Relaxed structures from a DFT study of these cases:
- Zn in place of one W atom in the top plane of the W(110) surface
- Zn in place of one W atom 2.2 Å below the W(110) surface
- Zn in place of one W atom 4.4 Å below the W(110) surface

They can include metastable forms, forms that only their symmetry keeps from distorting, and reference structures, such as a clean host or a free molecule. Many lattices were held, and may come from another functional. Learned potentials proposed many of the starting structures, and made any amorphous part.

A slab (47 W and 1 Zn atoms), relaxed in rev-vdW-DF2 with the first 16 atoms held:
48
Lattice="7.7703 0 0 -2.5901 7.3259 0 0 0 24.7" pbc="T T F"
W 0 0 5.5
W 2.59 0.916 5.5
W 5.18 1.831 5.5
W 0 2.747 5.5
W 2.59 3.663 5.5
W 5.18 4.579 5.5
W 0 5.494 5.5
W 2.59 6.41 5.5
W 3.885 0 7.743
W 6.475 0.916 7.743
W 1.295 1.831 7.743
W 3.885 2.747 7.743
W -1.295 3.663 7.743
W 1.295 4.579 7.743
W 3.885 5.494 7.743
W -1.295 6.41 7.743
W 0 0 9.994
W 2.59 0.916 9.985
W 5.178 1.833 9.986
W 0 2.747 9.993
W 2.592 3.662 9.986
W 5.18 4.578 9.985
W 0 5.494 9.994
W 2.59 6.41 9.993
W 3.886 0.004 12.228
W 6.479 0.914 12.232
W 1.298 1.834 12.228
W 3.885 2.747 12.234
W 6.472 3.661 12.228
W 1.292 4.581 12.232
W 3.884 5.491 12.228
W -1.295 6.41 12.217
W 0 0 14.47
W 2.572 0.89 14.489
W 5.182 1.83 14.477
W 0 2.747 14.482
W 2.588 3.665 14.477
W 5.198 4.604 14.489
W 0 5.495 14.47
W 2.59 6.41 14.482
W 3.922 0.036 16.62
W 6.513 0.889 16.645
W 1.317 1.878 16.62
W 3.885 2.747 16.628
W 6.454 3.617 16.62
W 1.257 4.606 16.645
W 3.849 5.459 16.62
Zn -1.294 6.411 16.951

A slab (47 W and 1 Zn atoms), relaxed in rev-vdW-DF2 with the first 16 atoms held:
48
Lattice="7.7703 0 0 -2.5901 7.3259 0 0 0 24.7" pbc="T T F"
W 0 0 5.5
W 2.59 0.916 5.5
W 5.18 1.831 5.5
W 0 2.747 5.5
W 2.59 3.663 5.5
W 5.18 4.579 5.5
W 0 5.494 5.5
W 2.59 6.41 5.5
W 3.885 0 7.743
W 6.475 0.916 7.743
W 1.295 1.831 7.743
W 3.885 2.747 7.743
W -1.295 3.663 7.743
W 1.295 4.579 7.743
W 3.885 5.494 7.743
W -1.295 6.41 7.743
W 0 0.002 9.985
W 2.59 0.916 10.002
W 5.18 1.829 9.985
W 0 2.747 9.989
W 2.588 3.662 9.985
W 5.18 4.579 9.984
W 0.002 5.495 9.985
W 2.59 6.41 9.988
W 3.88 0.003 12.218
W 6.475 0.915 12.221
W 1.3 1.828 12.218
W 3.896 2.762 12.244
W -1.286 3.656 12.209
W 1.295 4.579 12.221
W 3.875 5.501 12.209
W -1.306 6.395 12.244
W 0.004 0.016 14.478
W 2.59 0.916 14.468
W 5.176 1.815 14.478
W -0.021 2.762 14.474
W 2.576 3.653 14.478
Zn 5.18 4.578 14.46
W 0.013 5.504 14.478
W 2.611 6.395 14.474
W 6.475 0.916 16.64
W 3.908 2.78 16.575
W 1.295 4.579 16.64
W -1.318 6.378 16.575
W 3.865 0.013 16.672
W 1.314 1.818 16.672
W -1.232 3.618 16.668
W 3.822 5.539 16.668

A slab (47 W and 1 Zn atoms), relaxed in rev-vdW-DF2 with the first 16 atoms held:
48
Lattice="7.7703 0 0 -2.5901 7.3259 0 0 0 24.7" pbc="T T F"
W 0 0 5.5
W 2.59 0.916 5.5
W 5.18 1.831 5.5
W 0 2.747 5.5
W 2.59 3.663 5.5
W 5.18 4.579 5.5
W 0 5.494 5.5
W 2.59 6.41 5.5
W 3.885 0 7.743
W 6.475 0.916 7.743
W 1.295 1.831 7.743
W 3.885 2.747 7.743
W -1.295 3.663 7.743
W 1.295 4.579 7.743
W 3.885 5.494 7.743
W -1.295 6.41 7.743
W 7.753 0.012 9.964
W 2.575 0.894 10.011
W 5.174 1.836 9.978
W 0 2.747 9.989
W 2.597 3.658 9.978
W 5.196 4.6 10.011
W 0.017 5.482 9.964
W 2.59 6.41 9.989
W 3.9 0.012 12.218
W 6.493 0.904 12.217
W 1.302 1.849 12.218
W 3.885 2.747 12.217
W 6.469 3.646 12.218
W 1.278 4.591 12.217
W 3.871 5.483 12.218
Zn -1.295 6.41 12.198
W 2.577 0.897 14.44
W 5.194 4.597 14.44
W 7.758 0.008 14.479
W 5.176 1.834 14.473
W 0 2.747 14.465
W 2.594 3.66 14.473
W 0.012 5.486 14.479
W 2.59 6.41 14.465
W 6.488 0.907 16.639
W 1.291 1.83 16.628
W 3.886 2.747 16.61
W -1.291 3.664 16.628
W 1.283 4.587 16.639
W 3.886 5.498 16.628
W -1.295 6.41 16.639
W 1.295 7.322 16.628
